Relaxed surfaces of CaRhO3 (Pnma)

Miller indices refer to the conventional cell with roughly a = 5.6 Å, b = 7.6 Å, c = 5.3 Å. A slab's termination, or an adsorbate's site, needn't be the most stable one. Unless it was free, the lattice is the bulk crystal's, which may come from another functional.

A (112) slab (20 Ca, 60 O and 20 Rh atoms, net moment 16.1 μB), relaxed in r2SCAN with the first 35 atoms held:
100
Lattice="9.4429 0 0 -2.8493 10.445 0 0 0 26.4988" pbc="T T F"
O 6.143 3.987 11.178
O 1.757 1.63 11.308
O 6.037 6.86 11.303
Ca 0.326 9.825 11.339
Ca 1.323 4.1 11.635
O 0.68 7.574 11.598
O 7.115 1.541 12.075
Rh 7.794 3.431 12.142
Rh 6.37 8.653 12.142
O -0.969 5.321 12.208
Ca 4.823 2.762 12.648
O 2.617 9.733 12.685
Ca 2.971 7.481 12.944
O 0.109 0.002 12.98
O 4.389 5.232 12.975
O 0.004 2.875 13.105
Rh 1.425 1.491 13.283
O 1.652 5.602 13.301
Rh 0 6.714 13.283
O -1.652 7.826 13.264
O 2.846 0.107 13.461
O 2.741 2.98 13.586
Ca 6.472 5.946 13.621
O 5.054 8.195 13.59
Ca 7.469 0.22 13.917
O 6.826 3.694 13.88
Rh 3.073 4.774 14.424
O 0.969 8.106 14.357
Rh 1.648 9.996 14.424
O 5.178 1.442 14.491
Ca -1.323 9.327 14.931
O -0.68 5.853 14.967
Ca -0.326 3.602 15.226
O 1.092 1.352 15.258
O 3.405 6.567 15.262
O 4.131 9.686 7.476
O 8.32 2.539 7.759
Rh 7.973 0.684 7.962
O 0.318 0.183 8.132
Ca 4.842 0.146 8.165
O 4.289 2.489 8.335
O 2.586 7.021 8.266
Ca 3.007 4.75 8.525
O 7.951 4.992 8.522
O 6.801 7.934 8.543
O 1.586 2.898 8.792
Rh -0.07 3.878 8.785
Rh -1.422 9.257 8.84
O -0.009 7.934 8.901
Ca 6.276 3.451 8.973
O 2.794 0.246 9.073
O 5.05 5.501 9.124
Ca 4.598 7.916 9.184
O 6.651 1.127 9.322
Rh 3.084 2.062 9.804
O 0.974 5.38 9.753
Rh 1.631 7.302 9.833
O 2.305 9.21 9.905
Ca -1.387 6.516 10.202
O -0.672 3.078 10.453
O 3.387 3.883 10.675
Ca 9.163 0.878 10.765
O 3.308 6.79 10.824
O -1.763 9.253 10.757
O 4.952 9.484 10.944
Rh 6.134 0.167 11.009
O 4.458 1.273 10.998
Rh 4.697 5.385 11.01
O 3.303 9.42 15.382
Rh 4.73 8.032 15.548
O 7.771 1.697 15.63
Rh 6.141 2.834 15.565
O 4.48 3.953 15.565
O 1.732 4.324 15.848
O 6.143 6.626 15.769
Ca 3.186 2.101 16.013
Ca 1.217 6.715 16.044
O 6.073 9.495 15.958
O 0.83 10.31 16.257
O 7.049 4.262 16.734
O -0.803 7.966 16.727
Rh -0.216 0.893 16.75
Rh -1.648 6.155 16.813
O 5.485 2.165 17.308
Ca 4.925 5.352 17.263
Ca 3.048 10.409 17.342
O 0.061 2.739 17.48
O 4.268 7.89 17.517
O 0.02 5.495 17.716
Rh 1.469 4.161 17.796
Rh -0.077 9.442 17.783
O 1.185 0.044 17.872
O 7.943 0.44 18.236
O 2.72 2.933 18.16
Ca 6.266 8.74 18.153
Ca 7.468 2.704 18.314
O 6.741 6.448 18.365
Rh 2.694 7.383 18.381
O 2.695 5.557 18.589
O 1.542 8.786 18.647
